Relaxed point defects in Ca4YTe5 (I4/mmm)

Each is one defect in a periodic cell, named by the atoms that it adds and removes. Nearby atoms may have rearranged, and its site needn't be the most stable one. Unless it was free, the lattice is the bulk crystal's, which may come from another functional.

One Ca vacancy (Ca19Te25Y5), relaxed in r2SCAN+rVV10:
49
Lattice="8.8793 4.4396 0 4.4396 -8.8793 0 19.9784 -11.0991 -15.7664" pbc="T T T"
Te 22.204 -13.329 -15.754
Te 26.632 -13.312 -15.757
Te 31.067 -13.324 -15.754
Te 26.648 -8.877 -15.754
Te 19.978 -15.539 -12.685
Te 24.414 -15.536 -12.702
Te 19.976 -11.103 -12.698
Te 24.423 -11.101 -12.701
Te 24.42 -6.655 -12.703
Ca 22.198 -13.314 -12.6
Ca 26.637 -13.322 -12.608
Ca 17.763 -8.88 -12.6
Ca 22.197 -8.88 -12.643
Ca 26.635 -8.877 -12.6
Te 17.755 -13.324 -9.476
Ca 15.541 -11.102 -9.459
Ca 24.413 -11.094 -9.459
Te 13.318 -8.878 -9.481
Te 17.751 -8.875 -9.476
Te 22.202 -8.871 -9.494
Ca 15.541 -6.654 -9.45
Ca 19.977 -6.664 -9.459
Te 17.766 -4.443 -9.476
Ca 19.98 -11.097 -9.426
Te 15.523 -11.109 -6.31
Ca 13.319 -8.878 -6.283
Te 15.55 -6.674 -6.306
Te 11.116 -6.647 -6.31
Te 19.968 -6.643 -6.311
Te 15.54 -2.218 -6.323
Ca 17.791 -8.92 -6.24
Ca 8.839 -4.47 -6.249
Ca 13.361 -4.406 -6.239
Ca 17.728 -4.398 -6.24
Ca 11.072 -6.632 -3.169
Ca 15.566 -6.63 -3.166
Ca 6.633 -2.248 -3.169
Ca 11.127 -2.246 -3.169
Te 8.895 -8.868 -3.069
Te 13.33 -4.452 -3.066
Te 8.869 -4.426 -3.071
Te 8.879 0.001 -3.076
Te 13.305 -0.01 -3.069
Y 4.471 -4.477 -0.063
Y 8.849 -4.472 -0.064
Y 13.349 -4.411 -0.059
Y 4.41 0.032 -0.062
Te 6.66 -6.661 -0.043
Y 8.879 -0.002 -0.018

One Te vacancy (Ca20Te24Y5), relaxed in r2SCAN+rVV10:
49
Lattice="8.8793 4.4396 0 4.4396 -8.8793 0 19.9784 -11.0991 -15.7664" pbc="T T T"
Te 22.186 -13.281 -15.763
Y 28.783 -6.74 -15.759
Ca 22.194 -8.879 -12.88
Te 19.979 -15.54 -12.662
Te 24.418 -15.542 -12.682
Te 19.98 -11.096 -12.669
Te 24.414 -11.094 -12.685
Te 24.414 -6.665 -12.688
Ca 22.194 -13.318 -12.622
Ca 26.639 -13.319 -12.629
Ca 17.757 -8.88 -12.624
Ca 26.641 -8.881 -12.621
Te 22.196 -8.881 -9.565
Te 17.766 -13.314 -9.468
Ca 15.53 -11.106 -9.48
Ca 24.413 -11.089 -9.477
Te 13.315 -8.876 -9.479
Te 17.757 -8.887 -9.469
Ca 15.542 -6.661 -9.465
Ca 19.983 -6.668 -9.478
Te 17.764 -4.441 -9.469
Ca 19.989 -11.094 -9.431
Te 15.532 -11.104 -6.298
Ca 13.316 -8.878 -6.302
Ca 17.763 -8.889 -6.289
Te 11.101 -6.651 -6.297
Te 15.543 -6.662 -6.287
Te 19.974 -6.659 -6.298
Ca 8.869 -4.444 -6.336
Ca 13.327 -4.432 -6.287
Ca 17.754 -4.431 -6.289
Te 15.541 -2.218 -6.201
Te 8.879 -8.876 -3.084
Ca 11.1 -6.659 -3.143
Ca 15.538 -6.659 -3.138
Te 8.877 -4.443 -3.097
Te 13.323 -4.434 -3.078
Ca 6.664 -2.22 -3.144
Ca 11.096 -2.218 -3.145
Te 8.879 0.001 -3.104
Te 13.323 -0.005 -3.082
Ca 6.664 -6.659 -2.886
Y 4.365 -4.358 0.001
Y 8.954 -4.359 -0.008
Te 6.672 -2.258 -0.003
Te 11.14 -2.21 -0.001
Y 4.514 -0.082 -0.001
Y 8.879 0 0
Te 6.618 2.21 0.001
